Relaxed structures from a DFT study of interstitial He at the prismatic stacking fault on (11-20) in ZnO (P63mc)

They can include metastable forms and reference structures, such as a clean host or a free molecule. Learned potentials proposed many of the starting structures, and made any amorphous part.

A guest at one site (HeO120Zn120), relaxed in r2SCAN:
241
Lattice="10.4233 0 0 0 11.2085 0 -2.6058 0 24.4823" pbc="T T T"
Zn 0 0.948 0.697
Zn 5.21 0.943 0.695
O 8.445 0.944 0.694
O 3.232 0.952 0.699
O 0.618 4.654 0.73
O 5.835 4.672 0.698
Zn 7.817 4.674 0.697
Zn 0 6.544 0.695
O 3.227 6.542 0.691
Zn 5.203 6.542 0.694
O 8.445 6.542 0.692
O 0.626 10.289 0.698
Zn 2.602 10.295 0.704
O 5.839 10.284 0.701
Zn 7.817 10.285 0.699
Zn 2.632 4.639 0.758
O 0.625 1.866 2.324
Zn 2.601 1.86 2.328
O 5.839 1.864 2.318
Zn 7.817 1.866 2.317
Zn -0.015 3.731 2.332
Zn 5.231 3.735 2.323
O 8.43 3.738 2.32
O 0.626 7.475 2.314
Zn 2.607 7.473 2.309
O 5.838 7.474 2.312
Zn 7.816 7.475 2.311
Zn 0 9.343 2.31
O 3.231 9.345 2.311
Zn 5.21 9.342 2.312
O 8.445 9.343 2.312
O 3.25 3.722 2.353
Zn -0.002 0.927 3.938
O 3.233 0.928 3.941
Zn 5.211 0.93 3.934
O 8.443 0.933 3.934
O 0.625 4.669 3.944
O 5.839 4.674 3.941
Zn 7.817 4.676 3.939
Zn 0 6.538 3.93
O 3.231 6.541 3.931
Zn 5.209 6.54 3.93
O 8.445 6.543 3.93
O 0.626 10.27 3.933
Zn 2.604 10.27 3.934
O 5.838 10.271 3.932
Zn 7.816 10.274 3.931
Zn 2.602 4.675 3.953
Zn 7.816 7.475 5.548
Zn -0.002 9.334 5.55
Zn 5.211 9.336 5.55
O 0.626 1.863 5.554
Zn 2.604 1.869 5.554
O 5.838 1.864 5.551
Zn 7.816 1.871 5.55
Zn -0.002 3.73 5.557
O 3.233 3.736 5.562
Zn 5.211 3.732 5.554
O 8.444 3.738 5.553
O 0.626 7.468 5.551
Zn 2.604 7.475 5.551
O 5.838 7.469 5.55
O 3.233 9.341 5.552
O 8.444 9.343 5.55
Zn -0.003 0.92 7.165
O 3.234 0.939 7.17
Zn 5.21 0.922 7.164
O 8.445 0.94 7.167
O 0.628 4.662 7.172
Zn 2.603 4.68 7.171
O 5.84 4.662 7.17
Zn 7.815 4.68 7.165
Zn -0.002 6.526 7.162
O 3.234 6.544 7.167
Zn 5.21 6.527 7.162
O 8.445 6.545 7.165
O 0.628 10.265 7.166
Zn 2.604 10.283 7.163
O 5.84 10.266 7.166
Zn 7.815 10.284 7.162
O 0.639 1.857 8.779
Zn 2.615 1.876 8.795
O 5.85 1.858 8.779
Zn 7.826 1.876 8.793
Zn 0.008 3.724 8.796
O 3.245 3.742 8.782
Zn 5.221 3.725 8.795
O 8.456 3.743 8.779
O 0.639 7.462 8.778
Zn 2.615 7.481 8.793
O 5.85 7.462 8.778
Zn 7.826 7.481 8.792
Zn 0.009 9.329 8.792
O 3.245 9.348 8.778
Zn 5.221 9.329 8.793
O 8.456 9.348 8.777
Zn 0.027 0.964 10.378
O 3.269 0.991 10.387
Zn 5.239 0.964 10.378
O 8.48 0.992 10.385
O 0.663 4.61 10.386
Zn 2.633 4.637 10.38
O 5.875 4.61 10.386
Zn 7.845 4.637 10.377
Zn 0.028 6.571 10.378
O 3.269 6.598 10.386
Zn 5.239 6.571 10.378
O 8.48 6.598 10.385
O 0.663 10.212 10.385
Zn 2.633 10.239 10.379
O 5.875 10.212 10.386
Zn 7.845 10.239 10.377
O 0.663 0.99 12.247
O 5.874 0.991 12.248
O 3.269 4.611 12.249
O 8.48 4.61 12.246
O 0.663 6.597 12.248
O 5.874 6.598 12.248
O 3.269 10.212 12.248
O 8.48 10.212 12.247
Zn 2.633 0.965 12.256
Zn 7.844 0.965 12.254
Zn 0.027 4.636 12.254
Zn 5.239 4.636 12.255
Zn 2.633 6.572 12.256
Zn 7.845 6.571 12.254
Zn 0.027 10.238 12.255
Zn 5.239 10.238 12.255
Zn 0.009 1.875 13.838
Zn 5.221 1.876 13.84
Zn 2.615 3.725 13.839
Zn 7.826 3.724 13.837
Zn 0.009 7.48 13.84
Zn 5.221 7.481 13.841
Zn 2.615 9.329 13.841
Zn 7.827 9.329 13.84
O 3.245 1.857 13.855
O 8.457 1.857 13.854
O 0.64 3.742 13.851
O 5.851 3.743 13.854
O 3.245 7.462 13.856
O 8.457 7.462 13.855
O 0.639 9.347 13.855
O 5.851 9.348 13.856
O 0.629 0.938 15.464
Zn 2.605 0.922 15.47
O 5.84 0.94 15.466
Zn 7.816 0.92 15.468
Zn -0.001 4.68 15.463
O 3.235 4.662 15.464
Zn 5.21 4.68 15.468
O 8.447 4.662 15.461
O 0.629 6.544 15.467
Zn 2.605 6.526 15.472
O 5.84 6.545 15.468
Zn 7.816 6.526 15.471
Zn -0.001 10.283 15.47
O 3.235 10.265 15.467
Zn 5.211 10.284 15.471
O 8.447 10.264 15.467
Zn 0 1.869 17.079
O 3.234 1.864 17.083
Zn 5.212 1.871 17.083
O 8.445 1.862 17.079
O 0.629 3.736 17.072
Zn 2.606 3.731 17.08
O 5.839 3.738 17.08
Zn 7.817 3.73 17.076
Zn 0 7.474 17.083
O 3.234 7.468 17.084
Zn 5.212 7.475 17.085
O 8.445 7.467 17.083
O 0.629 9.34 17.082
Zn 2.607 9.335 17.084
O 5.839 9.343 17.083
Zn 7.817 9.334 17.083
O 0.628 0.928 18.693
Zn 2.606 0.93 18.7
O 5.839 0.933 18.699
Zn 7.817 0.927 18.696
O -1.979 4.669 18.69
Zn -0.003 4.675 18.681
O 3.235 4.673 18.693
Zn 5.212 4.676 18.695
O 0.627 6.541 18.703
Zn 2.605 6.54 18.705
O 5.84 6.543 18.704
Zn 7.819 6.538 18.704
O -1.978 10.269 18.701
Zn -0.001 10.27 18.7
O 3.233 10.27 18.702
Zn 5.212 10.273 18.702
O -1.979 1.866 20.309
Zn -0.003 1.86 20.306
O 3.235 1.864 20.316
Zn 5.212 1.866 20.317
O 0.645 3.722 20.281
Zn 2.626 3.735 20.311
O 5.825 3.737 20.314
Zn 7.803 3.731 20.301
O -1.978 7.475 20.32
Zn 0.003 7.473 20.325
O 3.234 7.474 20.322
Zn 5.212 7.475 20.323
O 0.626 9.345 20.323
Zn 2.605 9.342 20.322
O 5.84 9.343 20.322
Zn 7.819 9.343 20.323
Zn 2.605 0.943 21.94
O 5.84 0.943 21.939
Zn 7.818 0.948 21.936
O 0.627 0.952 21.935
Zn 0.026 4.64 21.877
O -1.988 4.654 21.903
O 3.23 4.672 21.936
Zn 5.212 4.674 21.937
O 0.623 6.542 21.944
Zn 2.599 6.542 21.941
O 5.84 6.542 21.942
Zn 7.818 6.544 21.939
O -1.98 10.288 21.936
Zn -0.003 10.295 21.93
O 3.234 10.284 21.934
Zn 5.212 10.285 21.935
O -1.978 1.875 23.558
Zn 0.002 1.882 23.558
O 3.233 1.874 23.558
Zn 5.211 1.876 23.558
O 0.623 3.748 23.558
Zn 2.599 3.743 23.558
O 5.839 3.745 23.558
Zn 7.817 3.742 23.558
He -0.887 5.609 23.558
O -1.988 7.518 23.558
O 3.23 7.479 23.559
Zn 5.212 7.479 23.558
Zn 0.026 7.55 23.559
O 0.645 9.391 23.558
Zn 2.626 9.356 23.559
O 5.825 9.353 23.558
Zn 7.803 9.367 23.558
